Relaxed structures: Fm-3m Mg2Si(111) on Fm-3m BaO(100)

7 cells of Mg2Si(111) on 8 of BaO(100), with [1-21] along [011]; the film is strained by +0.8% and −0.3% in the plane and +0.0% along its normal. The learned potential PET-MAD placed the film on the substrate, for up to three pairs of terminations. DFT then relaxed up to 6 Å on each side of the interface, with the rest of the substrate held and the rest of the film rigid, and the same atoms of each slab alone.

The interface (56 Ba, 98 Mg, 56 O and 49 Si atoms), relaxed in r2SCAN+rVV10:
259
Lattice="-7.8013 0 0 -3.9007 -15.6027 0 0 0 56" pbc="T T F"
Ba -7.802 -11.703 6.772
Ba -3.901 -11.703 6.772
Ba -7.802 -7.802 6.772
Ba -3.901 -7.802 6.772
Ba -7.802 -3.902 6.772
Ba -3.901 -3.902 6.772
Ba -3.901 -0.001 6.772
Ba -0.001 -0.001 6.772
O -9.757 -13.661 6.911
O -5.856 -13.661 6.911
O -9.757 -9.76 6.911
O -5.856 -9.76 6.911
O -5.856 -5.859 6.911
O -1.955 -5.859 6.911
O -5.856 -1.959 6.911
O -1.955 -1.959 6.911
O -7.809 -15.598 9.444
O -3.908 -15.598 9.444
O -7.809 -11.698 9.444
O -3.908 -11.698 9.444
O -7.809 -7.797 9.444
O -3.908 -7.797 9.444
O -7.809 -3.897 9.444
O -3.908 -3.897 9.444
Ba -9.749 -13.649 9.502
Ba -5.848 -13.649 9.502
Ba -9.749 -9.748 9.502
Ba -5.848 -9.748 9.502
Ba -5.848 -5.847 9.502
Ba -1.947 -5.847 9.502
Ba -5.848 -1.947 9.502
Ba -1.947 -1.947 9.502
O -9.752 -13.652 12.282
O -5.851 -13.652 12.282
Ba -7.801 -11.702 12.282
Ba -3.901 -11.702 12.282
O -9.752 -9.752 12.282
O -5.851 -9.752 12.282
Ba -7.801 -7.801 12.282
Ba -3.901 -7.801 12.282
O -5.851 -5.851 12.282
O -1.95 -5.851 12.282
Ba -7.801 -3.901 12.282
Ba -3.901 -3.901 12.282
O -5.851 -1.95 12.282
O -1.95 -1.95 12.282
Ba -3.901 0 12.282
Ba 0 0 12.282
Ba -9.752 -13.652 15.04
Ba -5.851 -13.652 15.04
O -7.801 -11.702 15.04
O -3.901 -11.702 15.04
Ba -9.752 -9.752 15.04
Ba -5.851 -9.752 15.04
O -7.801 -7.801 15.04
O -3.901 -7.801 15.04
Ba -5.851 -5.851 15.04
Ba -1.95 -5.851 15.04
O -7.801 -3.901 15.04
O -3.901 -3.901 15.04
Ba -5.851 -1.95 15.04
Ba -1.95 -1.95 15.04
O -3.901 0 15.04
O 0 0 15.04
O -9.752 -13.652 17.799
O -5.851 -13.652 17.799
Ba -7.801 -11.702 17.799
Ba -3.901 -11.702 17.799
O -9.752 -9.752 17.799
O -5.851 -9.752 17.799
Ba -7.801 -7.801 17.799
Ba -3.901 -7.801 17.799
O -5.851 -5.851 17.799
O -1.95 -5.851 17.799
Ba -7.801 -3.901 17.799
Ba -3.901 -3.901 17.799
O -5.851 -1.95 17.799
O -1.95 -1.95 17.799
Ba -3.901 0 17.799
Ba 0 0 17.799
O -7.689 -15.596 20.541
Ba -9.682 -13.72 20.496
O -3.933 -11.643 20.539
Ba -9.745 -9.815 20.543
O -7.83 -7.84 20.544
O -7.834 -3.949 20.52
Ba -5.783 -1.921 20.518
Ba -5.82 -13.697 20.593
O -7.752 -11.663 20.593
Ba -5.841 -9.749 20.567
O -3.887 -7.807 20.615
Ba -5.838 -5.799 20.608
Ba -1.972 -5.827 20.582
O -3.854 -3.932 20.618
Ba -1.958 -1.91 20.608
O -0.057 0.001 20.553
O -9.707 -13.654 22.957
O -5.839 -1.996 22.985
Ba -3.826 -11.832 23.242
Ba -7.877 -7.899 23.207
Ba -7.853 -3.762 23.2
Ba -3.855 -7.816 23.321
O -6.005 -5.717 23.331
Ba -7.747 -11.834 23.356
Ba -7.581 0 23.403
O -9.735 -10.028 23.484
O -5.85 -9.487 23.486
O -1.937 -6.023 23.496
Ba -7.789 -15.575 23.615
O -5.758 -13.635 23.561
Ba -3.965 -3.752 23.57
O -1.908 -1.912 23.573
Mg -6.194 -5.564 25.268
Mg -9.752 -10.391 25.486
Mg -5.827 -9.177 25.51
Mg -1.863 -6.264 25.527
Mg -5.665 -13.424 25.604
Mg -1.744 -2.003 25.624
Si -8.245 -13.179 26.52
Si -8.267 -4.332 26.549
Si -4.391 -11.05 26.559
Si -8.269 -8.607 26.592
Si -4.368 -6.676 26.596
Si -4.266 -2.017 26.59
Si -4.295 -15.489 26.673
Mg -9.506 -15.433 26.692
Mg -6.866 -2.315 27.421
Mg -10.863 -13.07 27.481
Mg -7.042 -11.01 27.518
Mg -3.186 -4.309 27.485
Mg -6.773 -15.468 27.633
Mg -3.106 -8.758 27.571
Mg -6.983 -6.593 27.704
Mg -8.24 -13.241 29.313
Mg -4.381 -11.003 29.34
Mg -8.285 -4.316 29.336
Mg -4.322 -2.055 29.333
Mg -4.283 -15.479 29.372
Mg -8.269 -8.779 29.367
Mg -4.349 -6.549 29.368
Si -6.931 -2.113 30.246
Si -6.931 -15.449 30.315
Si -10.838 -13.219 30.257
Si -6.956 -10.998 30.262
Si -3.054 -8.78 30.28
Si -6.951 -6.543 30.324
Si -3.053 -4.321 30.253
Mg -9.545 -15.461 31.188
Mg -5.644 -13.232 31.188
Mg -9.545 -11.003 31.188
Mg -5.644 -8.774 31.188
Mg -1.743 -6.545 31.188
Mg -5.644 -4.316 31.188
Mg -1.743 -2.087 31.188
Mg -6.944 -15.461 33.013
Mg -10.845 -13.232 33.013
Mg -6.944 -11.003 33.013
Mg -3.043 -8.774 33.013
Mg -6.944 -6.545 33.013
Mg -3.044 -4.316 33.013
Mg -6.944 -2.087 33.013
Si -9.545 -15.461 33.926
Si -5.644 -13.232 33.926
Si -9.545 -11.003 33.926
Si -5.644 -8.774 33.926
Si -1.743 -6.545 33.926
Si -5.644 -4.316 33.926
Si -1.743 -2.087 33.926
Mg -4.344 -15.461 34.839
Mg -8.244 -13.232 34.839
Mg -4.344 -11.003 34.839
Mg -8.244 -8.774 34.839
Mg -4.344 -6.545 34.839
Mg -8.244 -4.316 34.839
Mg -4.344 -2.087 34.839
Mg -9.545 -15.461 36.664
Mg -5.644 -13.232 36.664
Mg -9.545 -11.003 36.664
Mg -5.644 -8.774 36.664
Mg -1.743 -6.545 36.664
Mg -5.644 -4.316 36.664
Mg -1.743 -2.087 36.664
Si -4.344 -15.461 37.577
Si -8.244 -13.232 37.577
Si -4.344 -11.003 37.577
Si -8.244 -8.774 37.577
Si -4.344 -6.545 37.577
Si -8.244 -4.316 37.577
Si -4.344 -2.087 37.577
Mg -6.944 -15.461 38.489
Mg -10.845 -13.232 38.489
Mg -6.944 -11.003 38.489
Mg -3.043 -8.774 38.489
Mg -6.944 -6.545 38.489
Mg -3.044 -4.316 38.489
Mg -6.944 -2.087 38.489
Mg -4.344 -15.461 40.315
Mg -8.244 -13.232 40.315
Mg -4.344 -11.003 40.315
Mg -8.244 -8.774 40.315
Mg -4.344 -6.545 40.315
Mg -8.244 -4.316 40.315
Mg -4.344 -2.087 40.315
Si -6.944 -15.461 41.227
Si -10.845 -13.232 41.227
Si -6.944 -11.003 41.227
Si -3.043 -8.774 41.227
Si -6.944 -6.545 41.227
Si -3.044 -4.316 41.227
Si -6.944 -2.087 41.227
Mg -9.545 -15.461 42.14
Mg -5.644 -13.232 42.14
Mg -9.545 -11.003 42.14
Mg -5.644 -8.774 42.14
Mg -1.743 -6.545 42.14
Mg -5.644 -4.316 42.14
Mg -1.743 -2.087 42.14
Mg -6.944 -15.461 43.965
Mg -10.845 -13.232 43.965
Mg -6.944 -11.003 43.965
Mg -3.043 -8.774 43.965
Mg -6.944 -6.545 43.965
Mg -3.044 -4.316 43.965
Mg -6.944 -2.087 43.965
Si -9.542 -15.461 44.858
Si -5.641 -13.232 44.858
Si -9.542 -11.003 44.858
Si -5.641 -8.774 44.858
Si -1.74 -6.545 44.858
Si -5.641 -4.316 44.858
Si -1.74 -2.087 44.858
Mg -4.339 -15.462 45.79
Mg -8.24 -13.233 45.79
Mg -4.339 -11.004 45.79
Mg -8.24 -8.775 45.79
Mg -4.339 -6.546 45.79
Mg -8.24 -4.317 45.79
Mg -4.339 -2.088 45.79
Mg -9.546 -15.461 47.568
Mg -5.645 -13.232 47.568
Mg -9.546 -11.003 47.568
Mg -5.645 -8.774 47.568
Mg -1.744 -6.545 47.568
Mg -5.645 -4.316 47.568
Mg -1.744 -2.087 47.568
Si -4.347 -15.461 48.558
Si -8.247 -13.232 48.558
Si -4.347 -11.003 48.558
Si -8.247 -8.774 48.558
Si -4.347 -6.545 48.558
Si -8.247 -4.316 48.558
Si -4.347 -2.087 48.558
Mg -6.945 -15.46 49.229
Mg -10.846 -13.231 49.229
Mg -6.945 -11.002 49.229
Mg -3.045 -8.773 49.229
Mg -6.945 -6.544 49.229
Mg -3.045 -4.315 49.229
Mg -6.945 -2.086 49.229

The strained slab of Fm-3m Mg2Si(111) alone (98 Mg and 49 Si atoms), relaxed in r2SCAN+rVV10:
147
Lattice="-7.8013 0 0 -3.9007 -15.6027 0 0 0 38.4" pbc="T T F"
Mg -9.506 -15.474 7.53
Mg -5.606 -13.245 7.53
Mg -9.506 -11.016 7.531
Mg -5.606 -8.787 7.53
Mg -1.705 -6.558 7.53
Mg -5.606 -4.329 7.53
Mg -1.705 -2.1 7.53
Si -4.305 -15.473 8.205
Si -8.205 -13.245 8.205
Si -4.305 -11.015 8.205
Si -8.205 -8.786 8.205
Si -4.305 -6.557 8.205
Si -8.206 -4.329 8.205
Si -4.305 -2.1 8.205
Mg -6.908 -15.473 9.188
Mg -10.809 -13.244 9.188
Mg -6.908 -11.015 9.188
Mg -3.007 -8.786 9.188
Mg -6.908 -6.557 9.188
Mg -3.007 -4.329 9.188
Mg -6.908 -2.099 9.188
Mg -4.312 -15.472 10.984
Mg -8.213 -13.243 10.984
Mg -4.312 -11.014 10.984
Mg -8.213 -8.786 10.984
Mg -4.312 -6.556 10.984
Mg -8.213 -4.328 10.984
Mg -4.312 -2.099 10.984
Si -6.911 -15.472 11.909
Si -10.812 -13.243 11.909
Si -6.911 -11.014 11.909
Si -3.01 -8.785 11.909
Si -6.911 -6.556 11.909
Si -3.01 -4.327 11.909
Si -6.911 -2.099 11.909
Mg -9.51 -15.472 12.818
Mg -5.61 -13.243 12.818
Mg -9.51 -11.014 12.818
Mg -5.61 -8.785 12.818
Mg -1.709 -6.556 12.818
Mg -5.61 -4.327 12.818
Mg -1.709 -2.098 12.818
Mg -6.91 -15.472 14.644
Mg -10.81 -13.243 14.644
Mg -6.91 -11.014 14.644
Mg -3.009 -8.785 14.644
Mg -6.91 -6.556 14.644
Mg -3.009 -4.327 14.644
Mg -6.91 -2.098 14.644
Si -9.51 -15.472 15.556
Si -5.61 -13.243 15.556
Si -9.51 -11.014 15.556
Si -5.61 -8.785 15.556
Si -1.709 -6.556 15.556
Si -5.61 -4.327 15.556
Si -1.709 -2.098 15.556
Mg -4.309 -15.472 16.469
Mg -8.21 -13.243 16.469
Mg -4.309 -11.014 16.469
Mg -8.21 -8.785 16.469
Mg -4.309 -6.556 16.469
Mg -8.21 -4.327 16.469
Mg -4.309 -2.098 16.469
Mg -9.51 -15.472 18.294
Mg -5.61 -13.243 18.294
Mg -9.51 -11.014 18.294
Mg -5.61 -8.785 18.294
Mg -1.709 -6.556 18.294
Mg -5.61 -4.327 18.294
Mg -1.709 -2.098 18.294
Si -4.309 -15.472 19.207
Si -8.21 -13.243 19.207
Si -4.309 -11.014 19.207
Si -8.21 -8.785 19.207
Si -4.309 -6.556 19.207
Si -8.21 -4.327 19.207
Si -4.309 -2.098 19.207
Mg -6.91 -15.472 20.119
Mg -10.81 -13.243 20.119
Mg -6.91 -11.014 20.119
Mg -3.009 -8.785 20.119
Mg -6.91 -6.556 20.119
Mg -3.009 -4.327 20.119
Mg -6.91 -2.098 20.119
Mg -4.309 -15.472 21.945
Mg -8.21 -13.243 21.945
Mg -4.309 -11.014 21.945
Mg -8.21 -8.785 21.945
Mg -4.309 -6.556 21.945
Mg -8.21 -4.327 21.945
Mg -4.309 -2.098 21.945
Si -6.91 -15.472 22.857
Si -10.81 -13.243 22.857
Si -6.91 -11.014 22.857
Si -3.009 -8.785 22.857
Si -6.91 -6.556 22.857
Si -3.009 -4.327 22.857
Si -6.91 -2.098 22.857
Mg -9.51 -15.472 23.77
Mg -5.61 -13.243 23.77
Mg -9.51 -11.014 23.77
Mg -5.61 -8.785 23.77
Mg -1.709 -6.556 23.77
Mg -5.61 -4.327 23.77
Mg -1.709 -2.098 23.77
Mg -6.91 -15.472 25.595
Mg -10.81 -13.243 25.595
Mg -6.91 -11.014 25.595
Mg -3.009 -8.785 25.595
Mg -6.91 -6.556 25.595
Mg -3.009 -4.327 25.595
Mg -6.91 -2.098 25.595
Si -9.507 -15.472 26.488
Si -5.607 -13.243 26.488
Si -9.507 -11.014 26.488
Si -5.607 -8.785 26.488
Si -1.706 -6.556 26.488
Si -5.607 -4.327 26.488
Si -1.706 -2.098 26.488
Mg -4.305 -15.472 27.42
Mg -8.206 -13.243 27.42
Mg -4.305 -11.014 27.42
Mg -8.206 -8.785 27.42
Mg -4.305 -6.556 27.42
Mg -8.206 -4.327 27.42
Mg -4.305 -2.098 27.42
Mg -9.511 -15.472 29.199
Mg -5.611 -13.243 29.199
Mg -9.511 -11.014 29.199
Mg -5.611 -8.785 29.199
Mg -1.71 -6.556 29.199
Mg -5.611 -4.327 29.199
Mg -1.71 -2.098 29.199
Si -4.312 -15.472 30.189
Si -8.213 -13.243 30.189
Si -4.312 -11.014 30.189
Si -8.213 -8.785 30.189
Si -4.312 -6.556 30.189
Si -8.213 -4.327 30.189
Si -4.312 -2.098 30.189
Mg -6.911 -15.47 30.859
Mg -10.812 -13.241 30.859
Mg -6.911 -11.012 30.859
Mg -3.01 -8.783 30.859
Mg -6.911 -6.554 30.859
Mg -3.01 -4.325 30.859
Mg -6.911 -2.096 30.859
